Relaxed surfaces of Ac5Ni2Pd2In (P2/m)

Miller indices refer to the conventional cell with roughly a = 8.2 Å, b = 4.2 Å, c = 8.2 Å, beta = 92.0°. A slab's termination, or an adsorbate's site, needn't be the most stable one. Unless it was free, the lattice is the bulk crystal's, which may come from another functional.

A (11-1) slab (20 Ac, 4 In, 8 Ni and 8 Pd atoms), relaxed in r2SCAN:
40
Lattice="9.2717 0 0 -1.9491 8.935 0 0 0 29.2452" pbc="T T F"
Ac 2.235 8.9 8.614
Pd 1.872 2.06 8.889
Ac 4.531 3.92 9.136
Ac 0.688 5.083 9.263
In -0.905 8.168 9.642
Ac 7.955 1.945 9.873
Ni 2.986 6.216 9.944
Pd 7.206 5.049 10.346
Ac 5.219 7.421 10.878
Ni 5.344 1.114 10.976
Ni 1.675 7.82 11.126
Ac 2.338 1.606 11.791
Pd -0.068 3.731 12.097
Ac 2.658 5.239 12.769
Ac -0.775 6.887 12.87
Ac 6.157 3.581 12.964
In 8.413 0.831 13.137
Pd 5.427 6.732 13.819
Ac 3.084 8.902 13.975
Ni 1.899 0.576 14.619
Ni 3.646 2.478 14.626
Ac 0.512 3.087 15.27
Pd 7.44 5.257 15.427
In 6.404 2.223 16.108
Ac 6.711 8.408 16.282
Ac 4.371 5.102 16.375
Ac 0.938 6.75 16.476
Pd 3.664 8.258 17.148
Ac 3.207 1.448 17.454
Ni 1.921 4.169 18.119
Ni 0.201 1.94 18.269
Ac 7.649 4.569 18.367
Pd 5.662 6.94 18.899
Ni 0.61 5.773 19.301
Ac 6.862 1.109 19.373
In 4.501 3.821 19.603
Ac 2.908 6.906 19.982
Ac -0.936 8.069 20.109
Pd 3.673 0.994 20.356
Ac 1.361 3.089 20.631

A (100) slab (20 Ac, 4 In, 8 Ni and 8 Pd atoms), relaxed in r2SCAN:
40
Lattice="4.1564 0 0 0 16.292 0 0 0 32.3745" pbc="T T F"
Ac 2.078 4.882 7.986
Ac 0 1.238 9.415
Ac 0 9.236 9.469
Ni 2.078 7.188 9.642
Ni 2.078 15.514 9.574
Ac 0 13.618 10.502
Pd 2.078 3.148 10.689
Pd 2.078 11.049 10.981
Ac 0 5.605 11.056
In 2.078 16.208 12.033
In 2.078 8.258 12.173
Pd 2.078 13.29 12.966
Ac 0 2.484 13.304
Pd 2.078 4.997 13.307
Ac 0 10.758 13.324
Ac 0 15.185 14.635
Ac 0 7 14.776
Ni 2.078 0.998 15.238
Ni 2.078 9.216 15.162
Ac 2.078 12.368 16.129
Ac 2.078 4.022 16.246
Ni 2.078 15.392 17.137
Ni 2.078 7.174 17.213
Ac 0 9.39 17.598
Ac 0 1.204 17.739
Ac 0 5.632 19.051
Pd 2.078 11.392 19.068
Ac 0 13.906 19.07
Pd 2.078 3.1 19.409
In 2.078 8.132 20.202
In 2.078 0.182 20.341
Ac 0 10.784 21.318
Pd 2.078 5.34 21.393
Pd 2.078 13.242 21.685
Ac 0 2.771 21.872
Ni 2.078 9.202 22.733
Ni 2.078 0.876 22.8
Ac 0 7.154 22.905
Ac 0 15.151 22.959
Ac 2.078 11.508 24.389

A (10-3) slab (20 Ac, 4 In, 8 Ni and 8 Pd atoms), relaxed in r2SCAN with the first 20 atoms held:
40
Lattice="4.1564 0 0 0 26.0724 0 0 0 24.8025" pbc="T T F"
Ni 2.078 23.288 10.489
Ac 0 15.359 10.835
Ac 0 10.778 10.893
Pd 2.078 1.93 11.084
Ac 2.078 5.163 11.107
Pd 2.078 8.397 11.129
In 2.078 18.199 11.107
Ac 0 25.621 11.32
Ac 0 21.04 11.379
Ni 2.078 13.111 11.724
Ni 2.078 15.415 13.078
Ac 0 7.486 13.424
Ac 0 2.905 13.482
Pd 2.078 0.524 13.718
In 2.078 10.326 13.696
Pd 2.078 20.129 13.673
Ac 2.078 23.363 13.696
Ac 0 17.748 13.91
Ac 0 13.167 13.968
Ni 2.078 5.238 14.313
Ac 0 18.652 8.324
Ac 0 23.04 8.303
Ni 2.078 5.156 8.449
Ac 2.078 13.093 8.447
In 2.078 25.948 8.568
Ac 0 7.488 8.672
Ac 0 2.796 8.759
Pd 2.078 9.979 8.761
Pd 2.078 16.355 8.794
Ni 2.078 20.845 9.265
Ni 2.078 7.681 15.537
Pd 2.078 12.171 16.008
Pd 2.078 18.547 16.041
Ac 0 25.73 16.043
Ac 0 21.038 16.131
In 2.078 2.578 16.235
Ac 2.078 15.433 16.356
Ni 2.078 23.37 16.353
Ac 0 5.486 16.5
Ac 0 9.874 16.478

A (301) slab (25 Ac, 5 In, 10 Ni and 10 Pd atoms), relaxed in r2SCAN:
50
Lattice="4.1564 0 0 0 25.8974 0 0 0 27.48" pbc="T T F"
Pd 2.078 2.501 8.107
Ac 0 20.128 8.331
Ac 2.078 10.369 8.415
Ac 0 15.517 8.453
Ac 0 4.985 8.56
In 2.078 23.079 8.612
Ac 0 0.061 8.693
Ni 2.078 7.2 9.038
Ni 2.078 13.509 9.141
Pd 2.078 17.811 9.296
Pd 2.078 20.556 10.508
Ni 2.078 5.612 10.777
Ni 2.078 25.156 10.783
Ac 0 8.108 10.906
Ac 2.078 2.541 10.96
Ac 0 12.513 10.968
In 2.078 15.368 11.208
Ac 0 22.995 11.376
Ac 0 18.14 11.662
Pd 2.078 10.232 11.848
Ac 0 4.941 13.12
Ac 0 0.276 13.33
Pd 2.078 12.85 13.351
Ni 2.078 23.888 13.527
In 2.078 7.718 13.74
Ac 2.078 20.666 13.74
Ni 2.078 17.445 13.953
Pd 2.078 2.586 14.129
Ac 0 15.159 14.15
Ac 0 10.494 14.36
Pd 2.078 5.203 15.632
Ac 0 23.193 15.818
Ac 0 18.338 16.104
In 2.078 0.068 16.272
Ac 0 2.922 16.512
Ac 2.078 12.894 16.52
Ac 0 7.327 16.574
Ni 2.078 9.823 16.703
Ni 2.078 16.176 16.697
Pd 2.078 20.777 16.972
Pd 2.078 23.522 18.184
Ni 2.078 1.926 18.339
Ni 2.078 8.236 18.442
Ac 0 15.374 18.787
Ac 0 10.451 18.92
In 2.078 18.253 18.868
Ac 0 25.816 19.026
Ac 2.078 5.066 19.065
Ac 0 21.205 19.149
Pd 2.078 12.934 19.373

A (111) slab (20 Ac, 4 In, 8 Ni and 8 Pd atoms), relaxed in r2SCAN:
40
Lattice="9.2717 0 0 1.7775 8.9707 0 0 0 29.28" pbc="T T F"
Ac 2.544 5.564 8.524
Ac 6.016 3.06 9.239
Ni 9.425 3.829 9.207
Ac 8.259 6.79 9.23
Pd 5.488 5.866 9.316
In 2.656 2.466 9.688
Ac 8.968 0.85 9.863
Ni 6.047 0.61 10.597
Ac 4.901 8.237 10.897
Pd 1.876 7.124 11.104
Pd 3.713 4.808 11.209
Ac 9.952 4.131 11.891
Ni 7.293 2.287 11.965
Ac 6.436 5.172 12.595
Ac 4.233 2.164 12.988
Ac 8.734 8.31 13.021
In 0.917 0.787 13.123
Ni 5.565 8.298 13.847
Ac 3.045 6.4 14.129
Pd 9.203 5.648 14.594
Pd 1.846 3.322 14.686
Ac 8.004 2.57 15.151
Ni 5.484 0.672 15.433
In 10.132 8.184 16.157
Ac 2.315 0.66 16.259
Ac 6.816 6.807 16.292
Ac 4.613 3.799 16.685
Ni 3.756 6.684 17.315
Ac 1.097 4.84 17.389
Pd 7.336 4.163 18.071
Pd 9.173 1.846 18.176
Ac 6.148 0.734 18.383
Ni 5.003 8.36 18.683
Ac 2.082 8.121 19.417
In 8.393 6.504 19.592
Ac 2.791 2.18 20.05
Pd 5.561 3.104 19.964
Ac 5.033 5.911 20.041
Ni 1.625 5.142 20.073
Ac 8.505 3.406 20.756

A (100) slab (10 Ac, 2 In, 4 Ni and 4 Pd atoms), relaxed in r2SCAN with the first 8 atoms held:
20
Lattice="4.1564 0 0 0 8.146 0 0 0 31.4798" pbc="T T F"
Pd 2.078 5.117 13.111
Ac 0 2.537 13.318
Ac 0 7.031 14.67
Ni 2.078 1.042 15.293
Ac 2.078 4.122 16.187
Ni 2.078 7.202 17.082
Ac 0 1.213 17.704
Ac 0 5.707 19.057
Ac 2.078 4.706 7.888
Ac 0 1.105 9.327
Ni 2.078 7.109 9.494
Pd 2.078 3.011 10.629
Ac 0 5.571 10.891
In 2.078 0.073 12.005
Pd 2.078 3.142 19.324
In 2.078 0.139 20.292
Pd 2.078 5.289 21.369
Ac 0 2.769 21.791
Ni 2.078 0.873 22.743
Ac 0 7.057 22.896

A (001) slab (10 Ac, 2 In, 4 Ni and 4 Pd atoms), relaxed in r2SCAN with the first 8 atoms held:
20
Lattice="4.1564 0 0 0 8.2878 0 0 0 31.0592" pbc="T T F"
Ni 2.078 5.027 12.976
Ac 0 2.613 13.119
Ac 0 6.984 14.495
Pd 2.078 1.031 15.014
Ac 2.078 4.096 16.045
Pd 2.078 7.16 17.077
Ac 0 1.208 17.596
Ac 0 5.578 18.972
Ac 2.078 4.49 7.951
Pd 2.078 7.211 9.272
Ac 0 1.253 9.381
Ni 2.078 3.148 10.609
Ac 0 5.622 10.916
In 2.078 0.039 11.973
Ni 2.078 3.135 19.259
In 2.078 8.189 20.144
Ni 2.078 5.017 20.98
Ac 0 2.554 21.455
Ac 0 6.709 22.573
Pd 2.078 0.603 22.821

A (210) slab (40 Ac, 8 In, 16 Ni and 16 Pd atoms), relaxed in r2SCAN with the first 32 atoms held:
80
Lattice="11.7385 0 0 -0.1356 16.2914 0 0 0 27.538" pbc="T T F"
In 1.472 0.012 11.59
Ac 7.307 4.085 11.59
In 1.404 8.158 11.59
Ac 7.239 12.231 11.59
Ac 9.826 7.015 11.983
Ac 9.758 15.161 11.983
Ac 3.796 5.641 12.155
Ni 6.65 7.16 12.224
Ac 3.729 13.786 12.155
Ni 6.582 15.306 12.224
Pd 0.676 5.123 12.346
Pd 0.608 13.269 12.346
Pd 5.143 3.072 13.769
Pd 5.076 11.217 13.769
Ni 10.908 1.035 13.891
Ni 10.84 9.18 13.891
Ac 2.023 2.554 13.96
Ac 1.955 10.7 13.96
Ac 7.732 1.179 14.132
Ac 7.664 9.325 14.132
In 4.415 0.037 14.525
Ac 10.251 4.11 14.525
In 4.347 8.182 14.525
Ac 10.183 12.255 14.525
Ac 1.031 7.04 14.918
Ac 0.963 15.186 14.918
Ac 6.74 5.665 15.09
Ac 6.672 13.811 15.09
Ni 9.593 7.184 15.158
Ni 9.525 15.33 15.158
Pd 3.619 5.148 15.28
Pd 3.551 13.293 15.28
Ac 8.615 2.981 7.961
Ac 8.575 11.099 7.969
Pd 11.576 2.633 8.231
Ac 2.242 0.917 8.33
Ac 1.938 9.156 8.397
Ac 4.382 12.411 8.529
Ac 4.37 4.272 8.573
In 10.441 0.062 8.724
In 10.279 8.196 8.772
Ac 0.774 5.541 9.237
Ac 6.907 7.292 9.171
Ac 6.887 15.47 9.152
Ni 6.355 2.273 9.308
Ni 6.351 10.445 9.349
Ac 0.806 13.676 9.314
Pd 9.434 5.387 9.478
Pd 9.463 13.48 9.469
Ni 3.409 7.035 9.608
Ni 3.513 15.071 9.569
Ni 8.196 9.4 10.48
Pd 2.286 3.04 10.575
Pd 2.226 11.198 10.594
Ni 8.093 1.252 10.68
Ac 10.9 2.545 11.119
Ac 10.825 10.699 11.12
Ac 4.731 1.203 11.332
Ac 4.636 9.363 11.307
Ni 2.371 9.354 16.526
Pd 7.933 3.012 16.625
Pd 7.841 11.305 16.591
Ni 2.147 1.128 16.697
Ni 11.1 5.802 16.785
Ac 10.6 1.267 16.864
Ac 4.882 2.671 16.851
Ac 4.954 10.849 16.883
Ac 10.586 8.812 17.159
In 7.223 0.166 17.451
In 7.146 8.11 17.502
Ac 1.463 3.939 17.602
Pd 10.281 11.564 17.632
Ac 3.738 7.218 17.742
Ac 1.372 12.147 17.66
Ac 3.807 15.21 17.745
Ni 0.775 15.505 17.685
Pd 6.097 5.422 17.957
Pd 6.498 13.704 17.958
Ac 9.545 14.213 18.035
Ac 8.988 5.18 18.32

A (001) slab (20 Ac, 4 In, 8 Ni and 8 Pd atoms), relaxed in r2SCAN with the first 18 atoms held:
40
Lattice="4.1564 0 0 0 16.5756 0 0 0 32.0908" pbc="T T F"
Ni 2.078 5.027 12.976
Ni 2.078 13.315 12.976
Ac 0 2.613 13.119
Ac 0 10.901 13.119
Ac 0 6.984 14.495
Ac 0 15.271 14.495
Pd 2.078 1.031 15.014
Pd 2.078 9.319 15.014
Ac 2.078 4.096 16.045
Ac 2.078 12.384 16.045
Pd 2.078 7.16 17.077
Pd 2.078 15.448 17.077
Ac 0 1.208 17.596
Ac 0 9.496 17.596
Ac 0 5.578 18.972
Ac 0 13.866 18.972
Ni 2.078 3.165 19.115
Ni 2.078 11.453 19.115
Ac 2.078 12.926 7.937
Pd 2.078 7.423 9.316
Pd 2.078 15.623 9.26
Ac 0 1.344 9.448
Ac 0 9.672 9.446
Ni 2.078 11.607 10.617
Ac 0 5.528 10.681
Ac 0 13.979 10.934
Ni 2.078 2.936 11.054
In 2.078 8.209 11.95
In 2.078 0.12 11.967
In 2.078 8.271 20.141
In 2.078 16.359 20.124
Ni 2.078 13.543 21.037
Ac 0 2.5 21.157
Ac 0 10.952 21.409
Ni 2.078 4.872 21.474
Ac 0 6.808 22.645
Ac 0 15.135 22.642
Pd 2.078 0.857 22.831
Pd 2.078 9.056 22.775
Ac 2.078 3.553 24.153

A (112) slab (40 Ac, 8 In, 16 Ni and 16 Pd atoms), relaxed in r2SCAN with the first 38 atoms held:
80
Lattice="11.6388 0 0 -5.8006 17.6127 0 0 0 26.7504" pbc="T T F"
Ni 2.213 2.817 11.608
Ni -0.687 11.623 11.608
Ac 10.858 2.202 11.737
Pd 3.673 7.058 11.665
Ac 7.958 11.009 11.737
Pd 0.772 15.864 11.665
Ac 4.744 0.828 11.912
Ac 1.844 9.634 11.912
In -1.416 8.314 12.006
In -4.316 17.121 12.006
Ac 6.963 6.994 12.101
Ac 4.062 15.801 12.101
Pd 8.035 0.764 12.347
Ac 0.849 5.62 12.275
Pd 5.134 9.571 12.347
Ac -2.052 14.426 12.275
Ni 9.494 5.005 12.405
Ni 6.593 13.812 12.405
Ac 4.369 4.403 13.375
Ac 1.469 13.21 13.375
Ni -0.755 3.801 14.345
Ni -3.656 12.607 14.345
Pd 0.704 8.042 14.403
Pd -2.196 16.848 14.403
Ac 7.89 3.186 14.475
Ac 4.989 11.993 14.475
Ac 1.776 1.812 14.649
Ac -1.125 10.619 14.649
In 10.154 0.492 14.744
In 7.254 9.298 14.744
Ac 3.994 7.978 14.839
Ac 1.094 16.785 14.839
Ac -2.12 6.604 15.013
Ac -5.02 15.41 15.013
Pd 5.066 1.749 15.085
Ni 6.525 5.989 15.143
Pd 2.166 10.555 15.085
Ni 3.625 14.796 15.143
Ac 10.668 2.355 7.91
Ac 2.335 1.104 9.109
Ac -0.952 10.119 9.065
In 1.5 7.584 9.223
Ac 4.825 8.659 9.244
Pd 6.608 6.214 9.253
Ni 2.176 10.374 9.311
Pd 3.837 15.021 9.251
In -1.343 15.846 9.274
Ac 1.813 17.479 9.281
Ac -1.655 6.027 9.437
Ac -4.608 14.787 9.419
Ni 5.133 2.039 9.488
Ac 3.644 4.749 9.479
Pd 5.288 17.484 9.542
Ac 1.03 13.433 9.559
Ni 0.779 3.739 9.69
Pd 8.249 8.514 9.82
Ni -1.758 13.037 9.903
Ac 7.375 3.474 10.519
Ac 4.422 12.215 10.61
Ac 1.416 5.398 16.141
Ac -1.537 14.138 16.231
Ni 7.597 4.576 16.847
Pd -2.411 9.099 16.93
Ni 5.059 13.874 17.06
Pd 0.55 0.129 17.208
Ac 4.808 4.18 17.192
Ac 10.446 2.826 17.332
Ac 7.493 11.586 17.314
Ac 2.194 12.864 17.272
Ni 0.705 15.574 17.263
Ni 3.662 7.239 17.439
Ac 4.025 0.134 17.469
In 7.181 1.766 17.477
Pd 2.002 2.591 17.5
Ac 1.014 8.953 17.506
In 4.338 10.028 17.528
Pd -0.77 11.399 17.498
Ac 3.503 16.509 17.641
Ac 6.79 7.493 17.686
Ac -4.83 15.258 18.84

A (212) slab (25 Ac, 5 In, 10 Ni and 10 Pd atoms), relaxed in r2SCAN with the first 19 atoms held:
50
Lattice="11.7385 0 0 -5.9193 10.0796 0 0 0 27.1193" pbc="T T F"
Ac 4.789 1.564 11.703
Ni 7.964 1.307 11.814
Ni -2.145 8.773 11.993
Ac 1.031 8.515 12.105
Ac -0.921 2.582 12.643
Pd 2.2 2.892 13.1
Ac 7.307 4.176 13.09
Pd 0.676 5.459 13.08
In 4.347 9.215 13.09
Ac 3.796 5.769 13.536
Ac -4.074 9.915 14.074
Ni -0.898 9.658 14.186
Ni 6.65 7.044 14.365
Ac -1.913 6.787 14.476
Ac 7.874 0.853 15.014
Pd 10.995 1.163 15.471
Ac 4.364 2.447 15.461
Pd 9.471 3.731 15.451
In 1.404 7.487 15.461
Ac 5.11 6.159 8.02
Ac 1.356 8.174 8.241
In 4.594 2.531 8.477
Pd -5.143 8.883 8.742
Pd 7.963 6.321 8.805
Ac -2.203 9.26 8.917
Ac 7.814 3.189 9.248
Ni 6.702 0.484 9.661
Ac 9.954 0.072 9.832
Ni -0.714 2.879 9.956
Ac 2.086 4.33 10.248
Pd 3.46 7.122 10.362
In 1.412 1.022 10.49
Pd 5.243 4.64 10.591
Ac -1.422 5.874 10.624
Ac 6.771 7.513 11.314
Ac 0.775 3.978 15.765
Ni 3.116 5.612 16.277
Ni -3.737 8.123 16.424
Ac 4.744 8.236 16.451
Ac 7.067 5.196 16.925
Ac -0.9 9.179 17.35
Pd 6.709 1.926 17.588
Pd 2.107 9.392 17.633
Ni 2.792 3.525 17.692
In -1.417 5.79 17.825
Ac 1.547 0.684 17.877
Ni 4.486 5.233 18.052
Ac 9.613 2.242 18.176
Ac 1.95 6.41 18.742
Ac 4.823 3.003 19.521

A (012) slab (20 Ac, 4 In, 8 Ni and 8 Pd atoms), relaxed in r2SCAN with the first 20 atoms held:
40
Lattice="8.2878 0 0 -0.096 11.6384 0 0 0 26.0007" pbc="T T F"
Ni 3.261 0.782 10.829
Pd 1.031 6.582 10.809
Ac 2.613 3.771 10.91
Ac 1.208 9.873 11.199
In 0 1.484 11.546
Ac 4.096 7.304 11.546
Ac 6.984 4.734 11.893
Ac 5.578 10.836 12.182
Ni 5.027 2.187 12.262
Pd 7.16 8.026 12.283
Pd 1.031 3.613 13.718
Ni 3.165 9.452 13.738
Ac 2.613 0.802 13.819
Ac 1.208 6.905 14.108
Ac 4.096 4.335 14.455
In 8.192 10.154 14.455
Ac 6.984 1.765 14.802
Ac 5.578 7.868 15.091
Pd 7.16 5.057 15.192
Ni 4.931 10.856 15.171
Ac 2.627 6.605 8.065
Ni 2.901 3.816 8.286
Pd 1.239 9.532 8.263
Ac 1.303 1.106 8.362
In 0.166 4.348 8.616
Ac 4.2 10.365 8.59
Ac 7.004 7.553 9.055
Ac 5.608 2.24 9.264
Pd 7.134 10.984 9.399
Ni 4.822 5.25 9.503
Ni 3.37 6.389 16.497
Pd 1.058 0.654 16.602
Ac 2.584 9.399 16.736
Ac 1.188 4.085 16.946
Ac 3.992 1.274 17.41
In 8.026 7.29 17.384
Ac 6.889 10.532 17.639
Pd 6.953 2.106 17.738
Ni 5.29 7.822 17.715
Ac 5.565 5.033 17.936
